Relaxed point defects in Cr5N6 (P63/mcm)

Each is one defect in a periodic cell, named by the atoms that it adds and removes. Nearby atoms may have rearranged, and its site needn't be the most stable one. Unless it was free, the lattice is the bulk crystal's, which may come from another functional.

One interstitial B atom (BCr40N48, net moment 1.2 μB), relaxed in r2SCAN with the lattice free:
89
Lattice="4.7236 -8.1909 -0.0049 14.1726 -8.1898 -0.0132 -4.7316 16.3833 10.0586" pbc="T T T"
Cr 14.172 -10.913 -0.002
Cr 4.728 -5.454 0.011
B 9.451 -8.202 0.914
N 10.19 -9.441 1.113
N 8.022 -8.19 1.126
N 10.17 -6.958 1.117
N 12.636 -10.864 1.316
N 15.011 -9.599 1.324
N 12.561 -8.193 1.331
N 5.552 -6.755 1.327
N 7.887 -5.506 1.342
N 12.608 -5.529 1.314
N 5.456 -4.085 1.327
N 10.17 -4.128 1.326
N 3.166 -2.687 1.348
Cr 15.746 -10.984 2.499
Cr 13.405 -9.524 2.507
Cr 13.412 -6.854 2.504
Cr 6.31 -5.416 2.517
Cr 11.042 -5.409 2.537
Cr 3.891 -4.121 2.517
Cr 8.615 -4.077 2.515
Cr 6.337 -2.776 2.519
Cr 1.495 0.029 2.541
Cr 11.039 -8.199 2.561
Cr 8.628 -6.819 2.574
Cr 3.916 -1.383 2.589
N 14.984 -6.754 3.706
N 12.632 -5.518 3.701
N 10.16 -4.086 3.716
N 7.889 -2.674 3.708
N 12.599 -2.707 3.726
N 5.545 -1.449 3.688
N 10.254 -1.445 3.702
N 3.042 -0.011 3.691
N 7.843 0.009 3.732
N 5.536 1.444 3.695
N 3.155 2.707 3.73
N 0.716 4.088 3.711
Cr 14.16 -5.461 5.023
Cr 9.444 -2.74 5.021
Cr 7.076 -1.382 5.026
Cr 11.788 -1.376 5.028
Cr 2.344 1.354 5.032
Cr 7.083 1.364 5.027
Cr 4.716 2.732 5.031
Cr -0.007 5.443 5.035
N 13.428 -4.094 6.347
N 6.345 0.001 6.348
N 11.066 0.004 6.349
N 3.904 1.421 6.348
N 1.541 5.514 6.35
N 10.983 -2.673 6.351
N 8.623 -1.421 6.353
N 8.625 1.423 6.353
N 1.537 2.668 6.361
N 6.261 2.678 6.353
N 3.978 4.091 6.355
N -0.826 6.768 6.355
Cr 12.627 -0.001 7.525
Cr 10.213 1.336 7.543
Cr 7.847 2.763 7.532
Cr 5.533 4.095 7.54
Cr 10.26 4.092 7.534
Cr 3.124 5.425 7.534
Cr 7.849 5.432 7.537
Cr 0.766 6.853 7.534
Cr 5.488 6.85 7.543
Cr 3.169 8.189 7.546
Cr 0.766 9.526 7.541
Cr -1.599 10.946 7.544
N 11.086 -0.006 8.718
N 8.614 1.433 8.72
N 10.988 2.672 8.728
N 8.708 4.102 8.724
N 1.536 5.51 8.721
N 6.26 5.514 8.73
N 3.895 6.749 8.729
N 8.645 6.764 8.717
N 1.618 8.185 8.732
N -0.812 9.613 8.726
N 1.534 10.87 8.73
N -0.746 12.275 8.729
Cr 11.855 1.376 10.033
Cr 9.421 2.787 10.037
Cr 7.133 6.825 10.035
Cr 2.324 9.598 10.043
Cr -0.042 13.599 10.049
Cr -2.412 14.975 10.053
